Relaxed structures from a DFT study of an O vacancy near the interface of amorphous Al2O3 on amorphous In3GaZn2O8

They can include metastable forms and reference structures, such as a clean host or a free molecule. Learned potentials proposed many of the starting structures, and made any amorphous part.

A reaction's end (Al52Ga10H2In30O157Zn20, charge +2), relaxed in r2SCAN:
271
Lattice="11 0 0 0 11 0 0 0 26.1985" pbc="T T T"
O 0.327 10.071 0.21
O 7.555 9.498 0.278
In 8.234 3.556 0.424
O 5.443 7.213 0.463
In 2.535 3.768 0.652
Zn 3.578 0.375 0.796
Zn 6.978 0.279 0.867
Ga 5.697 5.309 1.043
O 9.183 5.25 0.958
In 3.449 7.51 1.085
O 1.355 7.732 1.079
In 9.416 9.129 1.119
O 5.995 3.266 1.197
O 3.833 5.257 1.392
In 0.081 6.054 1.411
Zn 0.035 2.425 1.643
O 9.165 2.261 1.713
O 3.269 9.7 1.741
O 3.285 2.075 1.912
Zn 1.341 9.764 1.97
O 1.01 4.006 2.251
O 5.854 0.144 2.44
O 9.461 7.503 2.41
O 0.859 0.805 2.571
O 8.849 10.559 2.569
O 6.52 5.755 2.689
Zn 8.454 5.755 2.714
In 5.323 2.143 2.821
O 3.929 7.29 3.142
Zn 4.108 5.228 3.417
Ga 10.315 0.104 3.542
Ga 2.335 1.566 3.48
Zn 8.863 2.749 3.549
O 0.581 6.537 3.586
O 0.242 9.451 3.62
In 4.277 9.477 3.584
O 7.156 1.992 3.955
O 9.431 4.538 3.992
Ga 10.198 7.742 4.132
O 4.718 3.577 4.194
O 6.155 8.944 4.19
In 7.258 10.723 4.171
O 3.567 0.41 4.265
In 0.645 4.462 4.308
Zn 2.314 7.148 4.295
O 10.042 1.533 4.614
In 6.42 6.918 4.585
O 2.646 5.314 4.821
O 1.762 2.607 4.88
O 8.543 7.154 5.013
O 2.949 8.742 5.22
Zn 1.178 9.504 5.377
In 6.309 2.908 5.642
O 8.863 10.182 5.56
O 6.851 5.024 5.668
O 10.853 8.11 5.899
O 6.344 0.501 5.999
Zn 4.31 0.517 6.055
In 8.956 5.015 6.06
In 3.131 3.924 6.203
O 0.1 4.863 6.294
O 5.146 6.949 6.268
In 9.148 1.062 6.482
Zn 1.171 1.608 6.516
O 4.503 2.397 6.598
O 8.13 2.977 6.751
In 8.88 8.432 6.86
O 1.189 10.673 6.859
Zn 0.387 6.579 7.075
In 3.877 8.267 7.137
Zn 5.859 5.499 7.316
O 10.613 1.974 7.531
O 4.289 10.313 7.619
O 2.111 2.859 7.729
O 9.364 6.445 7.659
O 1.782 7.771 7.873
O 7.165 8.752 8.011
In 6.42 10.764 8.018
O 4.164 4.732 8.067
Ga 0.925 9.483 8.209
O 8.348 0.561 8.389
In 3.986 2.55 8.689
O 10.167 9.164 8.787
O 5.936 1.717 8.911
In 7.77 2.781 8.854
O 6.82 4.832 8.91
In 0.365 3.03 9.096
Zn 8.629 5.604 9.244
O 4.364 8.035 9.251
O 9.431 3.859 9.72
Zn 2.268 7.51 9.825
O 1.795 9.663 9.838
In 6.545 8.159 9.934
In 3.925 10.121 9.864
O 3.227 1.097 10
In 4.804 5.21 10.043
In 9.258 0.071 10.173
O 6.044 10.209 10.232
Ga 10.145 8.045 10.326
O 10.82 1.371 10.421
O 1.804 3.732 10.398
O 8.49 7.193 10.421
O 0.519 6.904 10.624
Zn 1.459 0.439 10.653
O 4.619 3.253 10.711
Zn 5.949 1.675 10.921
O 7.941 1.671 10.888
O 3.187 6.306 11.061
O 6.004 6.469 11.177
Ga 2.984 2.727 11.541
O 9.855 9.505 11.518
In 9.252 2.935 11.845
In 1.411 5.301 11.841
O 3.706 9.506 12
Zn 7.871 6.349 12.139
O 2.1 1.257 12.318
In 4.465 7.457 12.307
O 10.808 4.033 12.475
O 6.244 8.56 12.645
Zn 5.53 10.328 12.644
O 5.287 1.2 12.67
O 7.965 4.508 12.673
O 2.878 4.061 12.822
O 10.014 1.404 13.319
Ga 9.936 8.924 13.281
O 8.707 7.528 13.499
Ga 0.832 1.418 13.584
In 2.467 9.477 13.662
O 0.632 8.374 13.771
O 0.945 5.644 14.047
O 3.386 7.552 14.029
Ga 5.872 1.904 14.23
Al 0.005 4.197 14.195
O 5.579 3.771 14.272
Al 7.341 4.129 14.255
Zn 3.758 4.388 14.389
O 7.669 2.374 14.504
In 7.152 8.546 14.518
O 1.309 10.948 14.6
O 1.014 2.856 14.717
O 6.337 10.477 14.655
O 9.395 9.89 14.802
Al 0.766 7.068 14.97
In 9.152 1.05 15.214
O 9.647 4.385 15.328
O 7.305 5.572 15.38
O 3.053 9.381 15.799
O 4.041 5.742 15.901
O 10.212 7.221 15.878
Al 3.62 7.615 15.858
O 5.623 7.642 15.869
O 5.255 1.507 15.992
Al 8.984 5.923 15.992
Al 6.162 0.004 16.304
O 3.049 3.49 16.296
O 1.917 6.859 16.265
Al 9.762 8.931 16.283
Al 1.789 10.522 16.275
Al 5.758 5.814 16.369
Al 1.285 2.585 16.454
O 8.076 8.42 16.597
O 10.469 1.988 16.676
Al 2.413 5.17 16.727
O 7.854 0.302 16.801
O 2.139 1.117 16.917
Al 4.57 2.837 16.97
O 0.266 9.716 16.967
O 0.745 4.232 17.103
Al 9.836 3.589 17.224
O 5.744 4.161 17.227
Al 6.508 8.226 17.383
O 5.51 9.778 17.415
O 8.871 5.164 17.61
O 8.078 2.824 17.691
O 3.829 7.744 17.886
O 6.532 6.467 17.953
Al 7.292 4.329 18.065
Al 7.902 1.209 18.307
Al 4.052 9.403 18.34
O 2.535 10.271 18.365
O 4.253 2.058 18.513
O 2.587 5.28 18.489
Al 2.664 1.155 18.727
Al 0.792 9.591 18.7
O 1.46 2.467 18.952
Al 2.695 6.949 18.989
O 10.213 3.471 19.105
Al 1.128 4.322 19.07
H 8.091 8.695 19.127
O 6.467 0.586 19.158
O 1.286 7.988 19.216
O 7.112 8.587 19.19
O 10.003 9.017 19.238
O 9.233 0.972 19.418
O 0.065 5.726 19.437
Al 10.847 1.851 19.561
Al 7.207 6.618 19.635
O 0.462 0.05 19.729
O 7.44 4.694 19.815
Al 9.456 4.98 19.868
Al 10.613 7.388 19.882
Al 5.097 1.503 20.021
O 8.897 6.738 19.967
O 4.654 9.326 20.09
Al 9.595 10.431 20.205
O 3.426 0.762 20.423
Al 6.438 10.053 20.354
O 3.445 6.811 20.595
O 5.933 6.388 20.829
H 8.049 10.229 20.754
O 1.819 4.351 20.939
O 5.89 2.842 20.995
O 0.359 1.909 21.322
Al 6.09 4.631 21.323
Al 4.896 7.776 21.28
O 5.711 0.367 21.429
Al 3.68 10.309 21.543
Al 0.759 0.186 21.622
O 9.805 4.635 21.591
O 0.004 7.425 21.621
O 1.902 9.815 21.585
Al 2.93 5.533 21.687
O 6.395 8.818 21.801
O 10.165 10.428 21.865
Al 1.316 3.119 22.091
Al 6.569 1.716 22.282
O 4.341 4.566 22.256
Al 1.479 8.196 22.379
Al 0.053 5.756 22.495
O 3.766 8.571 22.452
O 8.172 2.361 22.699
O 7.129 4.868 22.819
O 1.859 6.43 22.788
O 2.694 2.406 22.994
Al 8.799 4.159 22.983
Al 7.154 9.39 23.245
O 0.62 4.109 23.335
O 3.93 10.964 23.307
O 0.936 0.44 23.474
Al 4.102 3.324 23.501
Al 10.207 9.969 23.543
O 7.095 0.171 23.574
O 8.793 8.864 23.639
O 5.503 2.202 23.693
O 9.737 5.865 23.74
O 5.03 6.675 23.774
Al 2.575 0.87 23.892
O 0.582 8.819 23.864
Al 4.172 8.126 24.105
Al 6.437 5.793 24.19
Al 5.402 0.188 24.286
Al 8.52 1.564 24.282
Al 9.192 7.309 24.509
O 5.69 9.233 24.52
O 9.317 3.384 24.612
O 9.76 0.343 24.651
O 7.484 7.068 24.902
Al 0.045 3.868 24.974
O 3.969 3.388 25.275
O 2.859 8.255 25.258
Al 0.483 0.621 25.388
O 6.414 4.607 25.507
O 2.307 0.63 25.571
Al 0.997 8.454 25.61
O 7.408 1.855 25.658
Al 5.652 2.674 25.668
O 10.238 7.753 25.837
Al 6.546 8.252 25.85
O 5.16 0.824 25.906
O 0.433 2.353 25.867
O 0.991 4.987 25.954

A reaction's end (Al52Ga10H2In30O157Zn20, charge +2), relaxed in r2SCAN:
271
Lattice="11 0 0 0 11 0 0 0 26.1985" pbc="T T T"
O 0.249 10.05 0.231
O 5.321 7.169 0.288
O 7.486 9.453 0.324
In 8.204 3.517 0.456
In 2.477 3.755 0.684
Zn 6.856 0.234 0.831
Zn 3.503 0.377 0.769
O 9.104 5.24 0.951
Ga 5.634 5.303 0.996
In 3.389 7.504 1.085
O 1.307 7.726 1.071
In 9.368 9.117 1.137
O 5.981 3.291 1.187
O 3.784 5.251 1.394
In 0.016 6.051 1.407
O 9.146 2.226 1.724
Zn 0.013 2.381 1.674
O 3.229 9.697 1.728
O 3.25 2.053 1.916
Zn 1.301 9.752 1.977
O 0.962 3.982 2.261
O 5.81 0.142 2.449
O 9.438 7.476 2.412
O 0.836 0.773 2.599
O 6.463 5.813 2.629
O 8.829 10.533 2.601
Zn 8.398 5.742 2.717
In 5.298 2.146 2.814
O 3.912 7.303 3.123
Zn 4.111 5.241 3.414
Ga 2.312 1.548 3.497
Ga 10.282 0.068 3.598
Zn 8.852 2.745 3.556
O 0.571 6.527 3.575
O 0.224 9.425 3.631
In 4.258 9.489 3.568
O 7.135 1.995 3.938
O 9.403 4.544 3.986
Ga 10.189 7.724 4.131
O 4.715 3.585 4.182
O 6.135 8.954 4.187
In 7.244 10.73 4.171
O 3.556 0.408 4.276
In 0.633 4.459 4.31
Zn 2.302 7.146 4.291
O 10.037 1.544 4.617
In 6.411 6.935 4.584
O 2.642 5.314 4.812
O 1.756 2.609 4.888
O 8.53 7.166 5.013
O 2.94 8.74 5.212
Zn 1.171 9.494 5.391
O 8.886 10.202 5.542
In 6.303 2.911 5.634
O 6.844 5.03 5.644
O 10.848 8.098 5.898
O 6.353 0.513 6
Zn 4.312 0.521 6.059
In 8.947 5.021 6.062
In 3.125 3.933 6.205
O 0.092 4.873 6.286
O 5.13 6.942 6.254
In 9.153 1.078 6.492
Zn 1.169 1.619 6.534
O 4.5 2.404 6.593
O 8.121 2.989 6.747
In 8.892 8.443 6.857
O 1.164 10.681 6.86
Zn 0.384 6.58 7.087
In 3.877 8.272 7.128
Zn 5.861 5.503 7.305
O 10.606 2.024 7.528
O 4.298 10.313 7.609
O 2.114 2.87 7.739
O 9.361 6.449 7.657
O 1.782 7.781 7.871
O 7.165 8.758 7.98
In 6.429 10.774 8.019
O 4.168 4.738 8.059
Ga 0.93 9.495 8.221
O 8.359 0.57 8.394
In 3.991 2.558 8.692
O 10.172 9.173 8.788
O 5.947 1.73 8.909
In 7.779 2.797 8.857
O 6.826 4.848 8.897
In 0.372 3.045 9.116
O 4.378 8.035 9.234
Zn 8.636 5.617 9.254
O 9.434 3.873 9.731
Zn 2.272 7.526 9.825
O 1.81 9.665 9.844
In 6.559 8.159 9.906
In 3.947 10.115 9.867
O 3.258 1.084 9.979
In 4.802 5.23 10.034
In 9.27 0.091 10.186
O 6.07 10.205 10.219
Ga 10.152 8.066 10.336
O 10.85 1.368 10.403
O 1.825 3.766 10.4
O 8.499 7.214 10.418
Zn 1.499 0.462 10.649
O 0.521 6.917 10.619
O 4.624 3.271 10.708
Zn 5.949 1.676 10.914
O 7.951 1.691 10.891
O 3.197 6.334 11.06
O 6.017 6.482 11.158
O 9.873 9.525 11.527
Ga 2.998 2.788 11.568
In 1.416 5.334 11.846
In 9.237 2.964 11.871
O 3.739 9.515 12.006
Zn 7.878 6.408 12.156
O 2.124 1.308 12.306
In 4.495 7.463 12.31
O 10.839 4.014 12.464
O 5.307 1.212 12.664
O 7.996 4.564 12.69
O 6.272 8.548 12.672
Zn 5.56 10.329 12.675
O 2.908 4.125 12.841
O 10.033 1.414 13.317
Ga 9.963 8.956 13.298
O 8.736 7.565 13.514
Ga 0.853 1.438 13.576
In 2.505 9.474 13.673
O 0.662 8.397 13.781
O 0.921 5.679 14.017
O 3.434 7.556 14.044
Ga 5.889 1.961 14.205
Al 0.019 4.211 14.183
O 5.611 3.819 14.257
Al 7.372 4.176 14.273
Zn 3.805 4.464 14.404
O 7.693 2.408 14.477
In 7.167 8.547 14.56
O 6.34 10.488 14.632
O 1.37 10.976 14.586
O 1.036 2.878 14.71
O 9.451 9.923 14.822
Al 0.785 7.084 14.975
In 9.158 1.068 15.21
O 9.667 4.388 15.323
O 7.337 5.612 15.408
O 3.084 9.386 15.816
O 4.103 5.772 15.941
O 10.238 7.231 15.894
Al 3.665 7.625 15.878
O 5.665 7.697 15.938
O 5.273 1.565 15.97
Al 9.022 5.926 16.012
Al 6.141 0.038 16.267
O 3.084 3.525 16.297
O 1.952 6.854 16.251
Al 9.8 8.946 16.301
Al 1.827 10.548 16.267
Al 1.321 2.606 16.438
Al 5.819 5.893 16.445
O 8.109 8.485 16.601
O 10.5 1.98 16.678
O 7.83 0.327 16.769
Al 2.458 5.193 16.76
O 2.182 1.147 16.904
Al 4.611 2.889 16.979
O 0.333 9.701 16.95
O 0.781 4.227 17.129
Al 9.855 3.574 17.229
O 5.782 4.217 17.278
O 5.487 9.848 17.399
Al 6.584 8.345 17.476
O 8.923 5.147 17.613
O 8.087 2.814 17.675
O 3.873 7.731 17.913
O 6.636 6.53 18
Al 7.347 4.35 18.098
Al 7.866 1.2 18.287
Al 4.048 9.408 18.315
O 2.542 10.291 18.339
O 4.274 2.087 18.514
O 2.639 5.266 18.524
Al 2.693 1.174 18.715
Al 0.9 9.508 18.667
O 1.458 2.438 18.974
O 10.198 3.425 19.105
Al 1.176 4.293 19.083
Al 2.848 6.906 19.092
O 10.152 8.921 19.149
O 6.452 0.589 19.17
O 1.419 7.934 19.282
O 7.019 8.727 19.26
O 9.174 0.858 19.415
Al 10.826 1.826 19.53
O 0.102 5.664 19.456
Al 7.276 6.966 19.637
O 0.455 0.017 19.686
O 7.576 4.542 19.846
Al 9.457 4.951 19.869
O 8.955 6.718 19.901
Al 10.687 7.324 19.859
Al 5.089 1.525 20.035
Al 9.76 10.338 20.026
O 4.506 9.418 20.081
Al 6.218 10 20.278
O 3.413 0.793 20.434
O 3.57 6.686 20.7
O 6.087 6.368 20.827
O 5.843 2.885 21.013
O 1.824 4.285 20.955
Al 6.344 4.614 21.192
O 0.282 1.873 21.307
O 5.781 0.396 21.42
Al 3.57 10.251 21.476
Al 0.654 0.16 21.596
O 9.808 4.64 21.613
O 10.987 7.406 21.621
Al 4.974 7.537 21.628
O 1.798 9.808 21.563
Al 2.908 5.45 21.762
O 6.366 8.888 21.813
O 10.005 10.37 21.772
H 8.572 7.185 21.996
Al 1.264 3.068 22.089
Al 6.542 1.759 22.282
H 7.913 7.009 22.275
Al 1.473 8.167 22.388
O 3.635 8.558 22.444
O 4.241 4.557 22.477
Al 0.044 5.739 22.52
O 8.151 2.363 22.711
O 7.149 4.83 22.814
O 1.816 6.396 22.802
O 2.6 2.303 23.008
Al 8.82 4.145 23.017
O 0.594 4.059 23.349
Al 7.125 9.426 23.284
O 3.884 10.916 23.264
O 0.805 0.351 23.436
O 5.129 6.866 23.435
Al 10.184 9.989 23.516
O 7.073 0.19 23.616
Al 3.989 3.239 23.555
O 5.434 2.152 23.701
O 8.759 8.91 23.723
Al 2.472 0.745 23.843
O 9.757 5.832 23.801
O 0.53 8.789 23.858
Al 6.363 5.78 24.101
Al 4.13 8.202 24.103
Al 5.344 0.24 24.247
Al 8.457 1.549 24.294
Al 9.151 7.295 24.509
O 5.65 9.249 24.526
O 9.29 3.358 24.645
O 9.707 0.347 24.661
O 7.425 7.035 24.867
Al 0.017 3.848 24.992
O 2.812 8.223 25.241
O 3.871 3.283 25.326
Al 0.404 0.598 25.425
O 6.227 4.614 25.423
O 2.225 0.514 25.524
Al 0.932 8.435 25.608
O 7.344 1.868 25.663
Al 5.595 2.68 25.672
Al 6.507 8.228 25.83
O 5.111 0.802 25.905
O 0.425 2.33 25.889
O 10.182 7.727 25.855
O 0.944 4.978 25.973

A reaction's end (Al52Ga10H2In30O157Zn20, charge +2), relaxed in r2SCAN:
271
Lattice="11 0 0 0 11 0 0 0 26.1985" pbc="T T T"
O 0.32 10.061 0.206
O 7.547 9.48 0.262
In 8.225 3.536 0.409
O 5.432 7.198 0.474
In 2.531 3.752 0.654
Zn 3.562 0.36 0.79
Zn 6.975 0.262 0.86
O 9.178 5.232 0.937
Ga 5.689 5.293 1.04
In 3.433 7.494 1.091
O 1.334 7.715 1.074
In 9.409 9.114 1.109
O 5.991 3.244 1.189
O 3.826 5.24 1.395
In 0.077 6.028 1.412
Zn 0.028 2.397 1.639
O 9.154 2.248 1.703
O 3.257 9.687 1.742
O 3.276 2.057 1.909
Zn 1.328 9.752 1.967
O 1 3.983 2.25
O 5.852 0.129 2.432
O 9.461 7.482 2.396
O 0.852 0.787 2.577
O 8.844 10.542 2.562
O 6.517 5.737 2.684
Zn 8.449 5.736 2.698
In 5.317 2.126 2.817
O 3.923 7.277 3.144
Zn 4.106 5.215 3.419
Ga 2.33 1.55 3.481
Zn 8.856 2.739 3.539
Ga 10.303 0.084 3.551
O 0.58 6.519 3.583
O 0.233 9.434 3.619
In 4.272 9.466 3.582
O 7.151 1.98 3.949
O 9.427 4.528 3.985
Ga 10.197 7.724 4.122
O 4.715 3.563 4.191
O 6.151 8.935 4.189
In 7.255 10.714 4.168
O 3.575 0.404 4.261
In 0.641 4.444 4.308
Zn 2.31 7.134 4.3
O 10.035 1.526 4.606
In 6.419 6.908 4.58
O 2.643 5.3 4.82
O 1.762 2.593 4.883
O 8.542 7.147 5.003
O 2.943 8.734 5.217
Zn 1.17 9.493 5.38
O 8.872 10.18 5.549
In 6.308 2.899 5.636
O 6.85 5.015 5.662
O 10.852 8.094 5.892
O 6.35 0.496 5.998
Zn 4.314 0.508 6.054
In 8.955 5.007 6.055
In 3.131 3.913 6.204
O 0.098 4.856 6.29
O 5.138 6.934 6.258
In 9.152 1.06 6.481
Zn 1.174 1.6 6.525
O 4.506 2.389 6.599
O 8.128 2.971 6.749
In 8.886 8.425 6.85
O 1.177 10.665 6.86
Zn 0.386 6.57 7.077
In 3.877 8.26 7.131
Zn 5.86 5.493 7.312
O 10.611 1.99 7.524
O 4.296 10.303 7.615
O 2.115 2.853 7.735
O 9.362 6.438 7.653
O 1.781 7.765 7.873
O 7.164 8.743 7.983
In 6.427 10.76 8.017
O 4.166 4.725 8.065
Ga 0.927 9.478 8.216
O 8.355 0.558 8.391
In 3.992 2.546 8.692
O 10.17 9.16 8.791
O 5.943 1.714 8.916
In 7.776 2.782 8.853
O 6.823 4.834 8.907
In 0.369 3.031 9.099
Zn 8.634 5.607 9.247
O 4.367 8.022 9.241
O 9.435 3.862 9.724
Zn 2.268 7.508 9.826
O 1.806 9.657 9.841
In 6.552 8.144 9.904
In 3.94 10.111 9.866
O 3.245 1.085 9.991
In 4.801 5.218 10.039
In 9.263 0.079 10.182
O 6.062 10.188 10.224
Ga 10.147 8.054 10.339
O 10.838 1.365 10.409
O 1.804 3.75 10.402
O 8.494 7.198 10.42
Zn 1.481 0.444 10.648
O 0.518 6.908 10.632
O 4.617 3.261 10.715
Zn 5.948 1.673 10.919
O 7.947 1.684 10.887
O 3.188 6.312 11.069
O 6.007 6.478 11.166
Ga 2.983 2.757 11.549
O 9.857 9.514 11.528
In 9.243 2.958 11.851
In 1.404 5.315 11.854
O 3.726 9.515 12.003
Zn 7.867 6.387 12.155
O 2.11 1.283 12.311
In 4.475 7.462 12.309
O 10.821 4.021 12.487
O 5.315 1.198 12.668
O 7.989 4.542 12.688
O 6.249 8.538 12.69
Zn 5.556 10.319 12.674
O 2.871 4.077 12.843
O 10.014 1.403 13.304
Ga 9.937 8.947 13.3
O 8.716 7.55 13.517
Ga 0.833 1.437 13.569
In 2.474 9.478 13.659
O 0.637 8.385 13.771
O 3.407 7.565 14.04
O 0.927 5.659 14.058
Ga 5.895 1.943 14.21
Al 10.992 4.21 14.209
O 5.61 3.805 14.254
Al 7.379 4.162 14.278
Zn 3.796 4.44 14.377
O 7.692 2.398 14.51
In 7.147 8.528 14.569
O 6.362 10.48 14.649
O 1.311 10.961 14.576
O 0.97 2.85 14.742
O 9.411 9.912 14.826
Al 0.763 7.088 14.979
In 9.171 1.061 15.206
O 9.629 4.396 15.341
O 7.319 5.611 15.394
O 3.04 9.393 15.801
O 4.055 5.76 15.899
O 10.214 7.245 15.894
Al 3.632 7.637 15.874
O 5.627 7.668 15.942
O 5.272 1.539 15.965
Al 8.994 5.948 16.025
Al 6.144 0.017 16.282
O 3.049 3.506 16.289
O 1.925 6.871 16.264
Al 9.753 8.948 16.314
Al 1.777 10.539 16.252
Al 5.772 5.849 16.392
Al 1.293 2.603 16.469
O 8.063 8.457 16.616
O 10.452 1.982 16.748
Al 2.424 5.185 16.716
O 7.851 0.342 16.8
O 2.154 1.129 16.893
Al 4.589 2.871 16.947
O 0.27 9.738 16.957
O 0.741 4.247 17.105
Al 9.834 3.614 17.245
O 5.75 4.187 17.222
O 5.464 9.843 17.404
Al 6.52 8.274 17.483
O 8.927 5.195 17.644
O 8.057 2.906 17.728
O 3.835 7.762 17.891
O 6.622 6.406 17.967
Al 7.28 4.471 18.101
Al 7.798 1.292 18.248
Al 4.035 9.423 18.353
O 2.515 10.306 18.387
O 4.287 2.074 18.484
O 2.596 5.292 18.477
Al 2.712 1.18 18.686
Al 0.792 9.598 18.691
O 1.512 2.495 18.921
Al 2.706 6.957 18.984
O 6.464 0.616 19.15
O 10.23 3.467 19.123
Al 1.141 4.357 19.067
O 1.312 7.997 19.208
O 6.837 8.561 19.231
O 10.063 9.005 19.206
O 0.062 5.734 19.438
Al 10.946 1.898 19.545
O 9.082 1.11 19.64
O 0.31 0.095 19.659
Al 7.216 6.837 19.674
O 7.487 4.679 19.867
Al 9.432 5.011 19.876
Al 10.627 7.394 19.885
Al 5.1 1.522 20.016
O 8.909 6.766 20.028
O 4.531 9.364 20.137
Al 9.559 10.322 20.212
Al 6.398 9.979 20.304
O 3.418 0.825 20.408
H 8.675 1.571 20.403
O 3.439 6.793 20.59
H 8.023 10.188 20.734
O 5.94 6.397 20.844
O 1.829 4.345 20.929
O 5.897 2.845 20.994
O 0.374 1.922 21.303
Al 6.151 4.646 21.286
Al 4.855 7.774 21.271
O 5.715 0.359 21.397
O 1.871 9.863 21.528
Al 3.646 10.35 21.501
Al 0.718 0.203 21.631
O 9.832 4.627 21.587
O 0.053 7.442 21.62
Al 2.943 5.517 21.69
O 6.314 8.82 21.83
O 10.134 10.435 21.862
Al 1.332 3.126 22.093
Al 6.531 1.702 22.285
O 4.352 4.563 22.26
Al 1.56 8.2 22.368
Al 0.073 5.765 22.494
O 3.642 8.521 22.467
O 8.183 2.304 22.628
O 7.144 4.846 22.825
O 1.865 6.4 22.796
O 2.704 2.406 22.988
Al 8.817 4.163 22.97
Al 7.125 9.37 23.246
O 0.622 4.095 23.338
O 3.922 10.952 23.279
O 0.928 0.468 23.457
Al 4.106 3.332 23.501
Al 10.19 9.92 23.532
O 7.072 0.151 23.574
O 8.771 8.829 23.606
O 5.498 2.198 23.696
O 9.738 5.85 23.732
O 5.021 6.663 23.787
O 0.609 8.832 23.848
Al 2.573 0.87 23.878
Al 4.142 8.099 24.108
Al 6.427 5.772 24.181
Al 5.382 0.154 24.287
Al 8.512 1.535 24.253
Al 9.172 7.285 24.501
O 5.659 9.217 24.525
O 9.748 0.306 24.627
O 9.307 3.35 24.575
O 7.469 7.051 24.901
Al 0.037 3.84 24.968
O 3.962 3.374 25.277
O 2.847 8.237 25.274
Al 0.474 0.6 25.368
O 6.406 4.592 25.504
O 2.301 0.609 25.553
O 7.405 1.837 25.636
Al 0.99 8.445 25.602
Al 5.643 2.653 25.663
O 10.226 7.759 25.806
Al 6.527 8.233 25.85
O 5.148 0.807 25.901
O 0.41 2.324 25.86
O 0.98 4.958 25.954
